Relaxed surfaces of CsK5Br2B12O20 (Pm)

Miller indices refer to the conventional cell with roughly a = 8.3 Å, b = 10.2 Å, c = 6.6 Å, beta = 107.0°. A slab's termination, or an adsorbate's site, needn't be the most stable one. Unless it was free, the lattice is the bulk crystal's, which may come from another functional.

A (110) slab (24 B, 4 Br, 2 Cs, 10 K and 40 O atoms), relaxed in r2SCAN with the first 38 atoms held:
80
Lattice="6.6133 0 0 -2.3793 12.9409 0 0 0 27.6092" pbc="T T F"
B 3.541 6.154 11.486
B 2.371 12.619 11.501
B 4.483 11.015 11.627
O 5.831 3.122 11.729
B 5.658 4.572 11.662
O 2.099 6.069 11.659
O 4.645 9.567 11.662
O 0.926 12.541 11.665
O 5.3 0.874 12.13
O 4.232 4.924 12.115
O 4.099 7.346 12.1
O 3.066 11.392 12.112
K 1.41 1.551 12.227
B 4.942 2.199 12.202
K 0.223 8.031 12.227
B 3.748 8.67 12.158
B 1.421 5.133 12.384
B 0.246 11.597 12.376
O 0.05 5.22 12.496
O -1.126 11.659 12.456
O 3.809 2.599 12.842
O 2.631 9.094 12.809
O 2.099 4.198 13.112
B 2.371 10.495 13.149
O 0.926 10.673 13.114
B 3.541 4.009 13.151
O 4.099 4.309 14.458
O 2.92 10.808 14.464
Cs 3.292 7.19 15.035
K 4.498 0.747 15.071
K -0.969 10.734 15.143
K 0.223 4.261 15.152
Br 1.184 1.076 15.494
Br -0.009 7.623 15.592
B 3.748 4.036 15.755
B 2.563 10.549 15.766
O 2.631 4.562 16.327
O 1.43 11.07 16.312
Cs 5.716 2.451 8.281
O 5.415 6.235 8.326
O 4.18 12.592 8.265
K 1.411 5.913 8.814
K 4.603 8.796 8.78
K 0.211 12.345 8.822
Br 2.409 2.74 9.432
Br 1.277 9.184 9.39
B 5.03 5.82 9.505
B 3.82 12.242 9.472
O 3.805 6.2 10.09
O 2.633 12.668 10.099
O -0.768 5 10.316
O -1.96 11.428 10.277
O 4.631 3.309 16.527
O 3.459 9.876 16.576
B 2.363 4.621 17.729
B 1.159 11.087 17.722
B 4.538 2.936 17.893
B 3.348 9.449 17.928
O 4.715 1.501 18.02
O 0.941 4.553 17.991
O -0.264 11.013 17.977
O 3.533 8.013 18.059
K -2.16 12.854 18.297
O 3.046 3.286 18.387
O 2.995 5.75 18.366
K -0.972 6.396 18.354
O 1.841 9.766 18.38
O 1.792 12.199 18.386
B 3.843 0.568 18.464
B 2.661 7.062 18.465
B 0.218 3.576 18.594
B -0.979 10.056 18.623
O 5.479 3.668 18.713
B 2.214 2.272 18.845
B 1.017 8.75 18.85
O 4.285 10.159 18.775
O 2.649 0.992 19.032
O 1.457 7.471 19.029
O 0.896 2.485 19.122
O -0.294 8.97 19.155

A (001) slab (24 B, 4 Br, 2 Cs, 10 K and 40 O atoms), relaxed in r2SCAN with the first 36 atoms held:
80
Lattice="8.2837 0 0 0 10.2228 0 0 0 27.7862" pbc="T T F"
O 5.783 2.282 11.409
O 1.627 2.868 11.417
O 1.627 7.354 11.417
O 5.783 7.941 11.409
B 6.921 1.358 11.471
B 2.782 3.767 11.492
B 2.782 6.456 11.492
B 6.921 8.865 11.471
O 6.477 0 12.059
O 2.324 5.111 12.08
Cs 2.003 0 12.22
K 6.184 5.111 12.249
B 4.738 2.205 12.279
B 0.564 2.933 12.264
B 0.564 7.29 12.264
B 4.738 8.017 12.279
O 7.926 1.923 12.355
O 3.802 3.208 12.371
O 3.802 7.015 12.371
O 7.926 8.3 12.355
O 4.667 1.186 13.185
O 0.458 3.946 13.17
O 0.458 6.277 13.17
O 4.667 9.037 13.185
B 5.518 0 13.26
B 1.329 5.111 13.262
O 6.24 0 14.526
O 2.046 5.111 14.525
K 7.637 2.386 15.126
K 3.491 2.733 15.122
K 3.491 7.489 15.122
K 7.637 7.837 15.126
Br 1.728 0 15.595
Br 5.749 5.111 15.562
B 5.711 0 15.799
B 1.554 5.111 15.81
O 0.021 0 8.295
O 4.102 5.111 8.28
K 1.341 2.305 8.711
K 5.469 2.826 8.717
K 5.469 7.397 8.717
K 1.341 7.918 8.711
Br 3.749 0 9.173
B 7.719 0 9.464
B 3.562 5.111 9.471
Br 7.792 5.111 9.484
O 7.429 1.191 10.158
O 3.29 3.923 10.176
O 3.29 6.299 10.176
O 7.429 9.032 10.158
O 5.479 1.19 16.457
O 1.357 3.925 16.492
O 1.357 6.298 16.492
O 5.479 9.033 16.457
B 5.097 1.376 17.805
B 0.971 3.723 17.847
B 0.971 6.5 17.847
B 5.097 8.847 17.805
O 4.066 2.402 17.913
O 4.066 7.821 17.913
O 8.237 2.693 17.954
O 8.237 7.53 17.954
O 4.469 0 18.341
K 4.225 5.111 18.3
O 0.323 5.111 18.373
B 7.03 2.76 18.547
B 7.03 7.463 18.547
B 2.906 2.345 18.602
B 2.906 7.878 18.602
O 6.216 1.677 18.671
O 2.09 3.428 18.716
O 2.09 6.794 18.716
O 6.216 8.546 18.671
B 3.219 0 18.936
B 7.316 5.111 18.877
O 6.635 3.96 19.136
O 6.635 6.263 19.136
O 2.586 1.162 19.268
O 2.586 9.061 19.268
Cs 8.223 0 20.012

A (20-1) slab (36 B, 6 Br, 3 Cs, 15 K and 60 O atoms), relaxed in r2SCAN with the first 52 atoms held:
120
Lattice="10.2228 0 0 0 13.4397 0 0 0 30.1597" pbc="T T F"
O 1.185 4.229 12.609
O 9.038 4.229 12.609
O 3.929 10.933 12.614
O 6.293 10.933 12.614
O 1.923 1.947 12.876
O 8.3 1.947 12.876
O 3.208 8.645 12.865
O 7.015 8.645 12.865
B 1.358 3.115 13.529
B 8.865 3.115 13.529
B 3.767 9.815 13.533
B 6.456 9.815 13.533
O 0 2.709 14.144
K 2.733 6.156 14.076
K 7.489 6.156 14.076
K 2.386 12.87 14.073
K 7.837 12.87 14.073
O 5.111 9.413 14.161
K 5.111 2.628 14.483
Cs 0 9.388 14.51
O 2.282 3.553 14.581
O 7.941 3.553 14.581
O 2.868 10.271 14.597
O 7.354 10.271 14.597
O 0 0.462 15.19
O 5.111 7.201 15.239
B 0 1.897 15.449
B 5.111 8.631 15.493
B 2.205 3.082 15.856
B 8.017 3.082 15.856
Br 0 6.298 15.896
B 2.933 9.826 15.882
B 7.29 9.826 15.882
Br 5.111 13.089 15.999
B 5.111 6.153 16.131
B 0 12.879 16.114
O 1.186 2.251 16.226
O 9.037 2.251 16.226
O 3.946 9.008 16.284
O 6.277 9.008 16.284
O 3.929 5.595 16.519
O 6.293 5.595 16.519
O 1.185 12.331 16.513
O 9.038 12.331 16.513
O 3.208 3.307 16.769
O 7.015 3.307 16.769
O 1.923 10.049 16.781
O 8.3 10.049 16.781
B 3.767 4.477 17.437
B 6.456 4.477 17.437
B 1.358 11.217 17.433
B 8.865 11.217 17.433
Br 5.111 10.416 8.225
K 2.637 10.949 10.013
K 7.586 10.949 10.013
Cs 0 1.45 10.285
K 2.57 4.969 10.31
K 7.653 4.969 10.31
O 2.692 2.455 10.638
O 7.53 2.455 10.638
K 5.111 8.235 10.615
O 2.531 8.412 10.551
O 7.692 8.412 10.551
O 0 5.825 11.342
O 5.111 12.609 11.445
B 2.844 1.914 11.814
B 7.379 1.914 11.814
B 2.332 8.298 11.832
B 7.891 8.298 11.832
Br 0 11.745 11.771
B 5.111 0.495 11.877
B 0 7.091 11.952
Br 5.111 5.197 12.13
O 3.937 1.08 12.205
O 6.286 1.08 12.205
B 0 4.734 12.226
B 5.111 11.488 12.249
O 1.169 7.637 12.366
O 9.054 7.637 12.366
K 2.322 7.514 17.857
K 7.901 7.514 17.857
K 2.604 0.833 18.029
K 7.619 0.833 18.029
O 5.111 4.075 18.032
O 0 10.801 18.007
K 5.111 10.788 18.157
O 2.905 4.955 18.538
O 7.318 4.955 18.538
O 2.263 11.636 18.513
O 7.96 11.636 18.513
Cs 0 3.64 18.605
O 0 8.511 18.903
O 5.111 1.799 18.975
B 5.111 3.212 19.33
B 0 9.949 19.282
Br 0 0.527 19.797
B 3.067 4.477 19.816
B 7.155 4.477 19.816
B 0 7.545 19.832
B 2.044 11.183 19.794
B 8.179 11.183 19.794
B 5.111 0.788 19.859
O 3.948 3.521 20.106
O 6.275 3.521 20.106
O 1.165 10.211 20.057
O 9.058 10.211 20.057
O 3.925 0.181 20.23
O 6.298 0.181 20.23
O 1.192 6.952 20.223
O 9.031 6.952 20.223
O 2.24 4.91 20.836
O 7.983 4.91 20.836
O 2.876 11.565 20.823
O 7.347 11.565 20.823
B 1.179 5.731 20.87
B 9.044 5.731 20.87
B 3.931 12.388 20.852
B 6.291 12.388 20.852
O 0 5.272 21.41
O 5.111 11.898 21.359
